Relaxed structures from a DFT study of these cases:
- Ni in place of one Co atom 0.7 Å below the Si-terminated CoSi2(111) surface
- Ni in place of one Co atom 3.8 Å below the Si-terminated CoSi2(111) surface

They can include metastable forms, forms that only their symmetry keeps from distorting, and reference structures, such as a clean host or a free molecule. Many lattices were held, and may come from another functional. Learned potentials proposed many of the starting structures, and made any amorphous part.

A slab (15 Co, 1 Ni and 32 Si atoms), relaxed in rev-vdW-DF2 with the first 12 atoms held:
48
Lattice="7.5604 0 0 -3.7802 6.5475 0 0 0 24.3" pbc="T T F"
Si 0 2.183 5.5
Si 3.78 2.183 5.5
Si -1.89 5.456 5.5
Si 1.89 5.456 5.5
Co 1.89 1.091 6.272
Co 5.67 1.091 6.272
Co 0 4.365 6.272
Co 3.78 4.365 6.272
Si 0 0 7.043
Si 3.78 0 7.043
Si -1.89 3.274 7.043
Si 1.89 3.274 7.043
Si 1.89 1.093 8.565
Si 5.67 1.091 8.566
Si 0.001 4.364 8.565
Si 3.779 4.364 8.565
Co 0 0 9.359
Co 3.78 0 9.359
Co -1.89 3.274 9.359
Co 1.89 3.274 9.37
Si -0.001 2.182 10.13
Si 3.781 2.182 10.13
Si -1.89 5.456 10.121
Si 1.89 5.457 10.13
Si -1.891 3.276 11.671
Si 1.889 3.274 11.685
Si -3.779 6.547 11.671
Si -0.002 6.547 11.671
Co -0.007 2.179 12.442
Co 3.785 2.179 12.442
Co -1.891 5.456 12.433
Co 1.889 5.464 12.442
Si 1.889 1.093 13.224
Si 5.669 1.092 13.212
Si 0 4.365 13.224
Si 3.778 4.365 13.224
Si -1.891 5.457 14.745
Si 0.01 2.189 14.758
Si 3.769 2.189 14.758
Si 1.889 5.445 14.758
Co 1.889 1.095 15.53
Co 0.002 4.364 15.529
Co 3.776 4.364 15.53
Ni 5.669 1.092 15.559
Si -1.891 3.315 16.23
Si 1.889 3.274 16.214
Si -3.746 6.527 16.23
Si -0.037 6.527 16.23

A slab (15 Co, 1 Ni and 32 Si atoms), relaxed in rev-vdW-DF2 with the first 12 atoms held:
48
Lattice="7.5604 0 0 -3.7802 6.5475 0 0 0 24.3" pbc="T T F"
Si 0 2.183 5.5
Si 3.78 2.183 5.5
Si -1.89 5.456 5.5
Si 1.89 5.456 5.5
Co 1.89 1.091 6.272
Co 5.67 1.091 6.272
Co 0 4.365 6.272
Co 3.78 4.365 6.272
Si 0 0 7.043
Si 3.78 0 7.043
Si -1.89 3.274 7.043
Si 1.89 3.274 7.043
Si 1.89 1.091 8.566
Si 5.67 1.092 8.561
Si -0.001 4.364 8.561
Si 3.781 4.364 8.561
Co -1.89 3.274 9.363
Co 1.89 3.278 9.367
Co 0.004 6.545 9.367
Co 3.776 6.545 9.367
Si -0.001 2.183 10.12
Si 3.781 2.183 10.12
Si -1.89 5.455 10.12
Si 1.89 5.456 10.108
Si 0.019 0.011 11.673
Si 3.761 0.011 11.673
Si -1.89 3.273 11.672
Si 1.89 3.252 11.673
Co 0 2.182 12.437
Co 3.78 2.182 12.437
Co -1.89 5.456 12.437
Ni 1.89 5.456 12.447
Si 1.89 1.091 13.238
Si 5.67 1.117 13.238
Si -0.023 4.352 13.238
Si 3.803 4.352 13.237
Si 0.002 2.182 14.766
Si 3.779 2.182 14.766
Si -1.89 5.458 14.766
Si 1.89 5.457 14.798
Co 1.89 1.091 15.535
Co 5.67 1.091 15.529
Co 0 4.365 15.529
Co 3.78 4.365 15.529
Si 0.002 0.002 16.227
Si 3.778 0.002 16.227
Si -1.891 3.274 16.221
Si 1.89 3.271 16.227
